Relaxed structures: In0.6875Ga0.3125As/InAs0.4375P0.5625 on InP(001)

Each layer is strained to the substrate's lattice, and an alloy is one quasirandom cell.

A superlattice of the two layers (As33Ga6In42P15), relaxed in r2SCAN:
96
Lattice="8.3226 0 0 0 8.3226 0 0 0 36.261" pbc="T T T"
Ga 4.159 0.002 0.678
In 4.167 4.158 0.675
In 8.319 4.195 0.708
In 0.009 8.293 0.754
As 2.212 0 2.195
As 6.117 0.011 2.176
As 2.092 4.165 2.239
As 6.233 4.153 2.24
In 2.126 2.082 3.795
In 6.199 2.076 3.798
In 2.139 6.244 3.795
In 6.192 6.25 3.754
As 0.001 2.072 5.314
As 8.306 6.256 5.266
As 4.162 2.187 5.442
As 4.189 6.144 5.412
Ga 4.181 4.184 6.889
In 8.298 4.186 6.862
In 4.182 8.312 6.866
In 8.295 8.304 6.861
As 2.181 4.259 8.313
As 6.137 4.162 8.401
As 2.078 8.228 8.375
As 6.237 0.004 8.463
In 2.113 2.089 9.791
Ga 6.196 2.083 9.799
Ga 2.12 6.241 9.781
Ga 6.207 6.242 9.79
As 0.004 6.218 11.083
As 8.219 2.103 11.17
As 4.163 6.326 11.21
As 4.253 1.993 11.3
In 4.177 4.183 12.734
In 8.305 4.184 12.719
Ga 4.186 8.299 12.714
In 8.303 8.299 12.676
As 2.17 8.321 14.14
As 6.156 8.296 14.19
As 2.074 4.158 14.264
As 6.247 4.178 14.295
In 2.1 2.045 15.787
In 6.224 2.055 15.791
In 2.093 6.273 15.782
In 6.233 6.261 15.829
As 0.001 2.064 17.345
As 4.162 2.082 17.383
As 4.151 6.234 17.378
As 0.013 6.255 17.364
In 8.29 0.004 18.938
In 0.011 4.154 18.928
In 4.194 8.312 18.931
In 4.152 4.166 18.961
P 2.076 4.166 20.441
P 6.248 4.167 20.406
P 6.238 8.313 20.431
As 2.085 8.316 20.46
In 6.212 2.085 21.876
In 6.244 6.233 21.906
In 2.117 2.124 21.956
In 2.079 6.197 21.983
P 4.192 2.087 23.42
As 8.298 2.084 23.444
P 4.188 6.233 23.413
P 8.296 6.233 23.418
In 4.211 4.163 24.892
In 8.272 4.213 24.949
In 4.206 8.319 24.886
In 8.278 8.266 24.944
As 2.097 4.178 26.43
P 6.224 4.178 26.435
As 2.097 8.304 26.439
P 6.225 8.304 26.443
In 6.242 2.09 27.885
In 6.2 6.23 27.936
In 2.077 2.085 27.979
In 2.127 6.236 28.028
As 4.19 2.097 29.496
As 8.291 2.11 29.509
P 4.193 6.222 29.492
As 8.296 6.215 29.506
In 4.177 4.209 31.043
In 4.215 8.273 30.975
In 8.266 8.322 31.031
In 8.311 4.165 31.133
As 2.099 8.305 32.492
P 6.22 8.304 32.525
P 2.12 4.183 32.557
P 6.205 4.179 32.585
In 2.157 2.094 34.012
In 6.17 2.054 33.996
In 2.104 6.234 34.074
In 6.219 6.27 34.055
As 0 2.072 35.469
P 8.319 6.253 35.497
P 4.166 1.978 35.573
P 4.166 6.346 35.582
